Relaxed surfaces of Sc2Rh5ZnB2 (P4/mbm)

Miller indices refer to the conventional cell with roughly a = 9.2 Å, c = 3.0 Å. A slab's termination, or an adsorbate's site, needn't be the most stable one. Unless it was free, the lattice is the bulk crystal's, which may come from another functional.

A (110) slab (8 B, 20 Rh, 8 Sc and 4 Zn atoms), relaxed in RPBE:
40
Lattice="3.0809 0 0 0 13.3004 0 0 0 28.2004" pbc="T T F"
Zn 0 0.085 7.549
Rh 1.54 1.979 8.51
Rh 1.54 4.891 8.647
Sc 0 9.863 8.604
B 0 3.462 8.944
Rh 1.54 12.234 9.276
Rh 1.54 7.568 9.362
B 0 8.243 10.721
B 0 11.632 10.744
Sc 0 1.016 10.765
Rh 1.54 3.34 10.819
Rh 1.54 9.952 10.762
Sc 0 5.634 10.888
Rh 1.54 12.321 12.12
Rh 1.54 7.638 12.208
B 0 3.308 12.429
Rh 1.54 1.901 13.123
Sc 0 9.952 13.113
Rh 1.54 4.705 13.188
Zn 0 6.63 14.125
Zn 0 13.28 14.076
Rh 1.54 11.355 15.013
Sc 0 3.302 15.087
Rh 1.54 8.552 15.077
B 0 9.958 15.772
Rh 1.54 0.988 15.992
Rh 1.54 5.67 16.081
Sc 0 12.284 17.312
Rh 1.54 3.301 17.438
Sc 0 7.666 17.435
Rh 1.54 9.99 17.381
B 0 1.593 17.479
B 0 4.981 17.456
Rh 1.54 0.918 18.839
Rh 1.54 5.584 18.924
B 0 10.112 19.256
Sc 0 3.213 19.596
Rh 1.54 11.542 19.554
Rh 1.54 8.629 19.691
Zn 0 6.736 20.652

A (110) slab with C added as an adsorbate (16 B, 1 C, 40 Rh, 16 Sc and 8 Zn atoms), relaxed in RPBE with the first 42 atoms held:
81
Lattice="6.1618 0 0 0 13.3004 0 0 0 28.2004" pbc="T T F"
Zn 0 0.085 6.299
Zn 3.081 0.085 6.299
Rh 1.54 1.979 7.26
Rh 4.621 1.979 7.26
Rh 1.54 4.891 7.397
Rh 4.621 4.891 7.397
Sc 0 9.863 7.354
Sc 3.081 9.863 7.354
B 0 3.462 7.694
B 3.081 3.462 7.694
Rh 1.54 12.234 8.026
Rh 4.621 12.234 8.026
Rh 1.54 7.568 8.112
Rh 4.621 7.568 8.112
Sc 0 1.016 9.515
Sc 3.081 1.016 9.515
B 0 8.243 9.471
B 3.081 8.243 9.471
Rh 1.54 9.952 9.512
Rh 4.621 9.952 9.512
B 0 11.632 9.494
B 3.081 11.632 9.494
Rh 1.54 3.34 9.569
Rh 4.621 3.34 9.569
Sc 0 5.634 9.638
Sc 3.081 5.634 9.638
Rh 1.54 12.321 10.87
Rh 4.621 12.321 10.87
Rh 1.54 7.638 10.958
Rh 4.621 7.638 10.958
B 0 3.308 11.179
B 3.081 3.308 11.179
Rh 1.54 1.901 11.873
Rh 4.621 1.901 11.873
Rh 1.54 4.705 11.938
Rh 4.621 4.705 11.938
Sc 0 9.952 11.863
Sc 3.081 9.952 11.863
Zn 0 13.28 12.826
Zn 3.081 13.28 12.826
Zn 0 6.63 12.875
Zn 3.081 6.63 12.875
Sc 0 3.308 13.837
Sc 3.081 3.32 13.84
Rh 1.54 8.556 13.828
Rh 4.621 8.556 13.828
Rh 1.551 11.357 13.773
Rh 4.611 11.357 13.773
B 0 9.957 14.506
B 3.081 9.965 14.516
Rh 1.558 0.976 14.769
Rh 4.604 0.976 14.769
Rh 1.539 5.657 14.826
Rh 4.623 5.657 14.826
Sc 0 12.272 15.954
B 0 1.675 16.115
Rh 1.548 9.991 16.143
Rh 4.614 9.991 16.143
B 3.081 1.606 16.205
Rh 1.549 3.294 16.223
Rh 4.612 3.294 16.223
B 0 5.007 16.193
B 3.081 4.996 16.2
Sc 0 7.673 16.191
Sc 3.081 7.673 16.165
Sc 3.081 12.288 16.189
Rh 1.413 0.944 17.636
Rh 4.748 0.944 17.636
Rh 1.55 5.594 17.671
Rh 4.611 5.594 17.671
B 0 9.934 17.941
B 3.081 10.023 17.938
Sc 3.081 3.209 18.364
Sc 0 3.417 18.378
Rh 1.565 8.595 18.446
Rh 4.597 8.595 18.446
Rh 1.412 11.503 18.353
Rh 4.75 11.503 18.353
C 0 13.013 18.464
Zn 0 6.731 19.425
Zn 3.081 6.703 19.445

A (110) slab with O added as an adsorbate (16 B, 1 O, 40 Rh, 16 Sc and 8 Zn atoms), relaxed in RPBE with the first 42 atoms held:
81
Lattice="6.1618 0 0 0 13.3004 0 0 0 28.2004" pbc="T T F"
Zn 0 0.085 6.299
Zn 3.081 0.085 6.299
Rh 1.54 1.979 7.26
Rh 4.621 1.979 7.26
Rh 1.54 4.891 7.397
Rh 4.621 4.891 7.397
Sc 0 9.863 7.354
Sc 3.081 9.863 7.354
B 0 3.462 7.694
B 3.081 3.462 7.694
Rh 1.54 12.234 8.026
Rh 4.621 12.234 8.026
Rh 1.54 7.568 8.112
Rh 4.621 7.568 8.112
Sc 0 1.016 9.515
Sc 3.081 1.016 9.515
B 0 8.243 9.471
B 3.081 8.243 9.471
Rh 1.54 9.952 9.512
Rh 4.621 9.952 9.512
B 0 11.632 9.494
B 3.081 11.632 9.494
Rh 1.54 3.34 9.569
Rh 4.621 3.34 9.569
Sc 0 5.634 9.638
Sc 3.081 5.634 9.638
Rh 1.54 12.321 10.87
Rh 4.621 12.321 10.87
Rh 1.54 7.638 10.958
Rh 4.621 7.638 10.958
B 0 3.308 11.179
B 3.081 3.308 11.179
Rh 1.54 1.901 11.873
Rh 4.621 1.901 11.873
Rh 1.54 4.705 11.938
Rh 4.621 4.705 11.938
Sc 0 9.952 11.863
Sc 3.081 9.952 11.863
Zn 0 13.28 12.826
Zn 3.081 13.28 12.826
Zn 0 6.63 12.875
Zn 3.081 6.63 12.875
Rh 1.54 8.55 13.807
Rh 4.621 8.551 13.807
Rh 4.621 11.35 13.752
Rh 1.54 11.351 13.754
Sc 3.083 3.29 13.862
Sc 6.158 3.29 13.862
B 0 9.953 14.521
B 3.081 9.953 14.521
Rh 1.54 1.01 14.741
Rh 4.621 0.995 14.741
Rh 1.539 5.631 14.8
Rh 4.62 5.651 14.821
Sc 0.002 12.282 16.047
Sc 3.077 12.282 16.048
Sc 3.081 7.647 16.141
Sc 6.16 7.646 16.141
Rh 1.54 9.972 16.12
Rh 4.621 9.976 16.116
Rh 1.539 3.301 16.236
Rh 4.62 3.297 16.209
B 3.084 4.958 16.225
B 6.156 4.958 16.225
B 3.089 1.614 16.263
B 6.151 1.614 16.263
Rh 1.539 0.804 17.51
Rh 4.62 0.869 17.565
Rh 1.539 5.698 17.597
Rh 4.62 5.621 17.656
B 3.08 10.087 18.012
B 6.16 10.087 18.013
Rh 1.539 11.484 18.303
Rh 4.62 11.516 18.286
Rh 1.539 8.598 18.427
Rh 4.62 8.621 18.423
Sc 0.058 3.218 18.541
Sc 3.02 3.217 18.541
Zn 3.095 6.729 19.405
Zn 6.144 6.729 19.405
O 1.539 2.908 19.696

A (001) slab (16 B, 40 Rh, 16 Sc and 8 Zn atoms), relaxed in r2SCAN with the first 40 atoms held:
80
Lattice="9.2775 0 0 0 9.2775 0 0 0 25.5315" pbc="T T F"
Zn 0 0 10.488
B 5.808 1.169 10.488
Sc 3.011 1.627 10.488
Sc 7.65 3.011 10.488
B 1.169 3.469 10.488
Zn 4.639 4.639 10.488
B 8.108 5.808 10.488
Sc 1.627 6.266 10.488
Sc 6.266 7.65 10.488
B 3.469 8.108 10.488
Rh 4.639 0 12.006
Rh 7.265 0.654 12.006
Rh 0.654 2.013 12.006
Rh 5.293 2.626 12.006
Rh 2.626 3.985 12.006
Rh 0 4.639 12.006
Rh 6.651 5.293 12.006
Rh 3.985 6.651 12.006
Rh 8.624 7.265 12.006
Rh 2.013 8.624 12.006
Zn 0 0 13.525
B 5.808 1.169 13.525
Sc 3.011 1.627 13.525
Sc 7.65 3.011 13.525
B 1.169 3.469 13.525
Zn 4.639 4.639 13.525
B 8.108 5.808 13.525
Sc 1.627 6.266 13.525
Sc 6.266 7.65 13.525
B 3.469 8.108 13.525
Rh 4.639 0 15.044
Rh 7.265 0.654 15.044
Rh 0.654 2.013 15.044
Rh 5.293 2.626 15.044
Rh 2.626 3.985 15.044
Rh 0 4.639 15.044
Rh 6.651 5.293 15.044
Rh 3.985 6.651 15.044
Rh 8.624 7.265 15.044
Rh 2.013 8.624 15.044
Sc 3.055 1.584 7.402
Sc 7.694 3.055 7.402
Sc 1.584 6.222 7.402
Sc 6.222 7.694 7.402
Zn 0 0 7.542
Zn 4.639 4.639 7.542
B 5.812 1.174 7.566
B 1.174 3.465 7.566
B 8.104 5.812 7.566
B 3.465 8.104 7.566
Rh 4.639 0 8.913
Rh 7.264 0.665 8.894
Rh 0.665 2.013 8.894
Rh 5.303 2.626 8.894
Rh 2.626 3.974 8.894
Rh 0 4.639 8.913
Rh 6.652 5.303 8.894
Rh 3.974 6.652 8.894
Rh 8.613 7.264 8.894
Rh 2.013 8.613 8.894
Zn 0 0 16.506
Zn 4.639 4.639 16.506
B 5.788 1.149 16.603
B 1.149 3.489 16.603
B 8.128 5.788 16.603
B 3.489 8.128 16.603
Sc 3.005 1.634 16.731
Sc 7.643 3.005 16.731
Sc 1.634 6.273 16.731
Sc 6.273 7.643 16.731
Rh 7.291 0.638 17.914
Rh 0.638 1.986 17.914
Rh 5.277 2.652 17.914
Rh 2.652 4.001 17.914
Rh 6.625 5.277 17.914
Rh 4.001 6.625 17.914
Rh 8.64 7.291 17.914
Rh 1.986 8.64 17.914
Rh 4.639 0 17.979
Rh 0 4.639 17.979

A (311) slab (20 B, 50 Rh, 20 Sc and 10 Zn atoms), relaxed in r2SCAN:
100
Lattice="9.7621 0 0 -2.8355 12.6914 0 0 0 25.4279" pbc="T T F"
Rh 2.977 12.187 7.775
B 1.451 3.892 8.096
Sc -0.069 7.455 8.105
Rh 2.333 2.068 8.231
Sc 4.638 9.51 8.251
Zn 6.907 5.905 8.377
Rh -0.473 4.75 8.453
Rh 2 5.938 8.545
Rh 7.133 8.625 8.516
Zn 0.551 12.225 8.493
B 6.712 1.136 8.571
B 7.023 10.684 8.573
Rh 5.499 12.227 8.583
Rh 6.848 3.27 8.713
Sc 4.09 3.972 8.738
Sc -0.225 1.927 8.771
Rh 4.5 6.93 8.796
B 2.678 8.007 8.929
Rh 1.883 9.979 8.971
Rh 4.887 1.448 9.6
Rh -1.749 12.272 9.576
B 0.478 5.782 10.046
Sc -0.834 9.773 10.082
Rh 1.454 3.826 10.198
Sc 3.56 11.651 10.326
Rh -1.411 6.835 10.423
B 5.818 3.133 10.546
Rh 1.075 7.919 10.547
Rh 6.154 10.463 10.512
Rh 7.406 1.534 10.64
Zn 5.979 7.864 10.644
B 6.14 12.657 10.6
Zn 2.506 1.498 10.675
Rh 5.847 5.266 10.727
Rh 3.594 8.887 10.798
Sc 8.5 4.012 10.917
Sc 3.128 6.02 10.976
B 1.739 9.977 11.111
Rh 0.789 11.924 11.116
Rh 3.969 3.421 11.626
Rh 0.124 1.628 11.683
B -0.491 7.771 12.144
Rh 0.478 5.82 12.192
Sc -1.822 11.706 12.292
Sc 5.396 0.979 12.417
Rh 7.429 8.824 12.541
Rh 5.221 12.447 12.555
Zn 1.573 3.504 12.714
Rh 6.454 3.504 12.714
B 4.884 5.091 12.658
Rh 0.155 9.849 12.714
Zn 5.036 9.849 12.714
B 8.024 1.916 12.77
Rh 4.852 7.252 12.873
Rh 2.643 10.875 12.887
Sc 7.512 6.029 13.011
Sc 2.132 7.993 13.136
Rh 2.668 1.187 13.236
B 0.802 11.928 13.284
Rh 3.022 5.379 13.745
Rh 8.939 3.586 13.802
Rh -0.478 7.774 14.312
B -1.428 9.722 14.317
Sc 0.018 0.987 14.451
Sc 4.408 2.996 14.511
Rh 6.479 10.811 14.63
Rh 7.061 1.741 14.701
Zn 0.64 5.509 14.753
Rh 5.502 5.473 14.788
B 3.933 7.042 14.828
Zn 4.093 11.834 14.784
B 7.09 3.874 14.882
Rh 3.919 9.236 14.916
Rh -0.764 11.78 14.881
Rh 4.557 0.172 15.005
Sc 6.513 8.048 15.102
Rh 1.692 3.181 15.23
Sc 1.144 9.925 15.346
B 2.668 1.225 15.382
Rh 8.021 5.559 15.827
Rh 2.06 7.427 15.852
Rh -1.572 9.719 16.457
B -2.367 11.691 16.499
Rh 8.408 0.077 16.632
Sc 8.818 3.035 16.69
Rh 6.06 3.738 16.715
Sc 3.371 5.08 16.657
Rh 4.574 7.472 16.845
Rh 1.146 1.069 16.883
B 6.196 5.871 16.857
Zn -0.241 7.474 16.935
B 3.05 9.015 16.855
Rh 2.939 11.074 16.912
Rh 3.619 2.258 16.975
Zn 6.001 1.102 17.051
Rh 0.813 4.939 17.197
Sc 5.434 10.189 17.177
B 1.695 3.115 17.332
Sc 0.379 12.244 17.323
Rh 7.096 7.512 17.653

A (210) slab (12 B, 30 Rh, 12 Sc and 6 Zn atoms), relaxed in r2SCAN with the first 26 atoms held:
60
Lattice="3.0376 0 0 0 20.7451 0 0 0 27.5648" pbc="T T F"
Sc 0 13.175 11.599
Rh 1.519 1.759 11.69
Rh 1.519 6.224 11.708
Rh 1.519 10.688 11.726
Zn 0 16.596 11.708
Sc 0 20.017 11.817
Sc 0 8.407 12.436
Rh 1.519 15.088 13.193
Rh 1.519 18.081 13.216
B 0 5.701 13.277
B 0 10.878 13.259
Rh 1.519 4.167 13.467
Zn 0 2.075 13.782
Rh 1.519 12.447 13.782
Rh 1.519 20.727 14.098
Rh 1.519 6.813 14.349
B 0 14.016 14.305
B 0 19.194 14.288
Rh 1.519 9.806 14.372
Sc 0 16.487 15.129
Sc 0 4.877 15.748
Rh 1.519 14.206 15.839
Rh 1.519 2.39 15.875
Zn 0 8.298 15.857
Rh 1.519 18.671 15.857
Sc 0 11.719 15.966
Sc 0 0.815 7.628
Rh 1.519 19.037 7.607
Sc 0 16.817 8.398
Rh 1.519 2.709 9.03
B 0 19.247 9.077
Rh 1.519 5.46 9.182
B 0 13.962 9.253
Rh 1.519 12.537 9.422
Rh 1.519 0.049 9.643
Zn 0 10.356 9.603
B 0 6.713 9.926
Rh 1.519 15.198 9.947
Rh 1.519 8.261 10.013
B 0 1.668 10.119
Rh 1.519 18.132 10.22
Sc 0 4.065 11.044
Sc 0 0.086 16.558
Rh 1.519 6.79 17.301
Rh 1.519 9.791 17.327
B 0 2.594 17.387
Rh 1.519 16.596 17.531
B 0 18.091 17.593
Rh 1.519 4.168 17.918
Zn 0 14.526 17.959
Rh 1.519 12.414 18.117
Rh 1.519 19.323 18.436
B 0 5.77 18.487
B 0 10.901 18.538
Rh 1.519 1.568 18.588
Sc 0 8.282 19.125
Zn 0 0.022 19.901
Rh 1.519 10.297 19.948
Sc 0 3.499 19.968
Rh 1.519 5.891 19.96
